Relaxed structures: R-3 CaSnF6(01-12) on P63mc ZnO(11-20)

1 cell of CaSnF6(01-12) on 1 of ZnO(11-20), with [2-1-10] along [0001]; the film is strained by +0.5% and −4.9% in the plane and +0.3% along its normal. The learned potential PET-MAD placed the film on the substrate, for up to three pairs of terminations. DFT then relaxed up to 6 Å on each side of the interface, with the rest of the substrate held and the rest of the film rigid, and the same atoms of each slab alone.

The interface (5 Ca, 30 F, 28 O, 5 Sn and 28 Zn atoms), relaxed in r2SCAN+rVV10:
96
Lattice="5.2019 0 0 0 5.5981 0 0 0 53.76" pbc="T T F"
O 3.242 0.98 6.674
O 0.642 4.628 6.677
Zn 5.065 0.711 6.92
Zn 2.465 4.895 6.922
Zn 2.601 1.911 8.245
Zn 0 3.692 8.243
O 0.631 1.843 8.296
O 3.232 3.761 8.295
O 3.218 0.95 9.892
Zn 5.193 0.916 9.926
O 0.618 4.651 9.893
Zn 2.592 4.683 9.928
O 0.627 1.866 11.515
Zn 2.603 1.866 11.515
Zn 0.002 3.732 11.515
O 3.228 3.732 11.515
Zn 0.002 0.933 13.131
O 3.228 0.933 13.131
O 0.627 4.665 13.131
Zn 2.603 4.665 13.131
O 0.627 1.866 14.747
Zn 2.603 1.866 14.747
Zn 0.002 3.732 14.747
O 3.228 3.732 14.747
Zn 0.002 0.933 16.363
O 3.228 0.933 16.363
O 0.627 4.665 16.363
Zn 2.603 4.665 16.363
O 0.627 1.866 17.979
Zn 2.603 1.866 17.979
Zn 0.002 3.732 17.979
O 3.228 3.732 17.979
Zn 0.002 0.933 19.595
O 3.228 0.933 19.595
O 0.627 4.665 19.595
Zn 2.603 4.665 19.595
O 0.627 1.866 21.211
Zn 2.603 1.866 21.211
Zn 0.002 3.732 21.211
O 3.228 3.732 21.211
Zn 0.008 0.928 22.827
O 3.238 0.926 22.808
O 0.636 4.663 22.82
Zn 2.611 4.663 22.829
Zn 2.603 1.867 24.406
Zn 0.006 3.706 24.409
O 3.239 3.724 24.434
O 0.627 1.84 24.467
O 3.235 0.912 25.988
O 0.67 4.626 26.023
Zn 5.198 0.867 26.065
Zn 2.649 4.643 26.097
Zn 5.198 3.64 27.541
Zn 2.635 1.902 27.57
O 0.654 1.787 27.715
O 3.3 3.687 27.657
F 3.737 0.603 28.679
F 0.931 4.939 28.894
Sn 0.326 1.138 29.704
F 1.992 2.301 29.75
Ca 2.908 4.351 29.981
F 4.689 2.869 30.13
F 4.357 0.155 30.957
F 1.567 0.384 31.193
F 2.835 3.519 32.045
F 4.591 1.531 33.111
F 0.249 4.133 33.089
Ca 1.229 0.434 33.697
Sn 3.83 3.231 33.696
F 2.202 2.317 34.32
F 3.068 4.929 34.321
F 4.631 2.924 35.477
F 0.428 0.1 35.787
F 2.851 0.719 36.942
F 1.997 3.7 36.942
Ca 3.83 2.596 37.571
Sn 1.229 5.394 37.57
F 0.467 1.494 38.195
F 4.803 4.479 38.193
F 2.03 5.087 39.352
F 3.029 2.262 39.661
F 4.598 0.264 40.816
F 0.25 2.882 40.816
Sn 3.83 1.958 41.444
Ca 1.229 4.759 41.445
F 2.207 1.05 42.064
F 3.101 3.679 42.054
F 4.678 1.653 43.203
F 0.59 4.433 43.603
F 2.135 2.397 44.691
F 2.994 5.108 44.705
Ca 4.011 1.36 45.287
Sn 1.415 4.118 45.38
F 0.614 0.235 45.99
F 4.974 3.197 45.972
F 2.331 3.787 47.038

The strained slab of R-3 CaSnF6(01-12) alone (5 Ca, 30 F and 5 Sn atoms), relaxed in r2SCAN+rVV10:
40
Lattice="5.2019 0 0 0 5.5981 0 0 0 32" pbc="T T F"
F 0.109 1.432 6.546
F 2.663 1.992 7.623
F 1.82 4.96 7.586
Sn 1.017 1.075 8.197
Ca 3.628 3.836 8.278
F 4.641 0.086 8.863
F 0.296 2.785 8.9
F 1.841 0.742 9.968
F 2.961 3.54 10.364
F 4.527 1.506 11.518
F 0.22 4.138 11.507
Ca 1.202 0.429 12.124
Sn 3.803 3.226 12.123
F 2.174 2.312 12.747
F 3.04 4.924 12.748
F 4.604 2.919 13.905
F 0.4 0.094 14.214
F 2.824 0.714 15.369
F 1.969 3.695 15.369
Ca 3.803 2.591 15.998
Sn 1.202 5.389 15.997
F 0.439 1.489 16.622
F 4.775 4.474 16.621
F 2.003 5.082 17.779
F 3.001 2.257 18.088
F 4.57 0.259 19.243
F 0.223 2.877 19.243
Sn 3.803 1.953 19.871
Ca 1.202 4.754 19.872
F 2.179 1.045 20.491
F 3.074 3.674 20.481
F 4.651 1.647 21.63
F 0.562 4.428 22.03
F 2.108 2.393 23.118
F 2.967 5.103 23.132
Ca 3.984 1.355 23.714
Sn 1.388 4.113 23.807
F 0.586 0.23 24.418
F 4.946 3.192 24.4
F 2.304 3.782 25.465
